Relaxed point defects in MgGeAl2N4 (Pmn21)

Each is one defect in a periodic cell, named by the atoms that it adds and removes. Nearby atoms may have rearranged, and its site needn't be the most stable one. Unless it was free, the lattice is the bulk crystal's, which may come from another functional.

One N vacancy (Al32Ge16Mg16N63, net moment 1 μB), relaxed in r2SCAN:
127
Lattice="-6.39 0 10.1555 0 0 20.3111 12.78 10.8891 -10.1555" pbc="T T T"
N 8.111 7.312 -5.731
N 9.596 10.034 -5.537
N 7.88 9.028 -3.184
N 6.403 6.289 -2.997
Mg 9.592 9.989 -2.569
Al 7.989 7.264 -2.534
N 6.399 9.823 -0.651
N 1.714 1.871 -0.649
N 8.108 7.308 -0.648
N 3.205 4.596 -0.473
N 9.585 10.043 -0.45
Mg 6.397 6.339 -0.042
Al 7.999 9.07 0.01
N 1.469 3.649 1.845
N 3.199 6.535 1.873
N 4.924 9.04 1.895
N 7.877 9.028 1.895
N 0.021 0.877 2.127
N 6.389 6.297 2.078
Al 1.578 1.912 2.523
Mg 3.199 4.561 2.484
Al 4.804 7.272 2.54
Al 7.983 7.26 2.544
Mg 9.584 9.997 2.532
Ge 6.406 9.93 2.561
N -1.697 1.858 4.44
N -0.031 4.413 4.403
N 4.68 7.31 4.427
N 8.098 7.281 4.43
N 6.409 9.82 4.423
N 3.19 4.593 4.599
N 9.615 9.951 4.631
Mg 0.075 0.92 5.017
Al 1.581 3.661 5.006
Mg 6.384 6.33 5.04
Ge 3.198 6.413 5.085
Al 8.01 9.047 5.086
Al 4.798 9.076 5.083
N 1.477 3.546 6.904
N -3.191 1.074 6.959
N -1.479 3.581 6.963
N 3.197 6.511 6.952
N 4.915 9.031 6.968
N 7.871 9.02 6.972
N 0.011 0.859 7.143
N 6.388 6.3 7.154
Al -1.585 1.816 7.615
Al 1.613 1.797 7.623
Ge 0.008 4.469 7.609
Mg 3.186 4.527 7.564
Al 4.799 7.266 7.617
Al 7.983 7.26 7.618
Ge 6.398 9.931 7.624
Mg 9.6 9.961 7.587
N -1.718 1.857 9.507
N 1.717 1.86 9.514
N 0.011 4.359 9.478
N 4.671 7.313 9.503
N 8.11 7.308 9.504
N 6.392 9.823 9.494
N 3.19 4.587 9.686
N 9.592 10.028 9.71
Mg -0.002 0.907 10.135
Mg 6.389 6.357 10.109
Ge -3.203 0.968 10.174
Al -1.599 3.622 10.15
Al 1.606 3.62 10.164
Ge 3.197 6.403 10.164
Al 4.788 9.077 10.162
Al 7.995 9.073 10.159
N -1.484 3.583 12.039
N 1.475 3.583 12.049
N 3.196 6.517 12.031
N 4.907 9.04 12.046
N 7.867 9.042 12.046
N -3.227 1.098 12.054
N 6.386 6.327 12.222
N -0.018 0.866 12.257
Al -1.62 1.827 12.724
Al 1.587 1.82 12.706
Ge -0.008 4.481 12.707
Mg 3.188 4.545 12.663
Al 4.793 7.276 12.697
Al 7.982 7.278 12.692
Ge 6.386 9.934 12.714
Mg 9.589 9.991 12.656
N -1.811 1.839 14.601
N 1.711 1.849 14.593
N -0.021 4.346 14.573
N 4.679 7.287 14.583
N 6.397 9.81 14.579
N 3.183 4.578 14.778
Mg -0.047 0.902 15.194
Al -1.632 3.596 15.237
Al 1.591 3.614 15.239
Ge 3.196 6.396 15.243
Mg 6.393 6.369 15.204
Al 4.804 9.047 15.247
Al 8.003 9.076 15.239
Ge -3.351 0.909 15.269
N -1.487 3.573 17.121
N 1.474 3.584 17.125
N 3.201 6.517 17.111
N 4.934 9.012 17.134
N -3.172 1.037 17.173
N 0.008 0.853 17.314
Mg 3.196 4.541 17.725
Al -1.586 1.807 17.783
Al 1.592 1.819 17.772
Ge -0.012 4.484 17.774
Al 4.808 7.254 17.78
Ge 6.401 9.93 17.789
N -0.01 4.381 19.638
N -1.703 1.861 19.678
N 4.684 7.306 19.665
Mg 0.009 0.909 20.288
Ge -3.189 0.958 20.323
Al -1.605 3.627 20.31
Al 1.602 3.648 20.279
Ge 3.2 6.41 20.318
Al 4.797 9.071 20.319
N -3.192 1.081 22.195
N -1.484 3.594 22.199
Ge -0.017 4.519 22.844
Al -1.593 1.834 22.866
Ge -3.189 0.957 25.404
Al -1.611 3.628 25.39
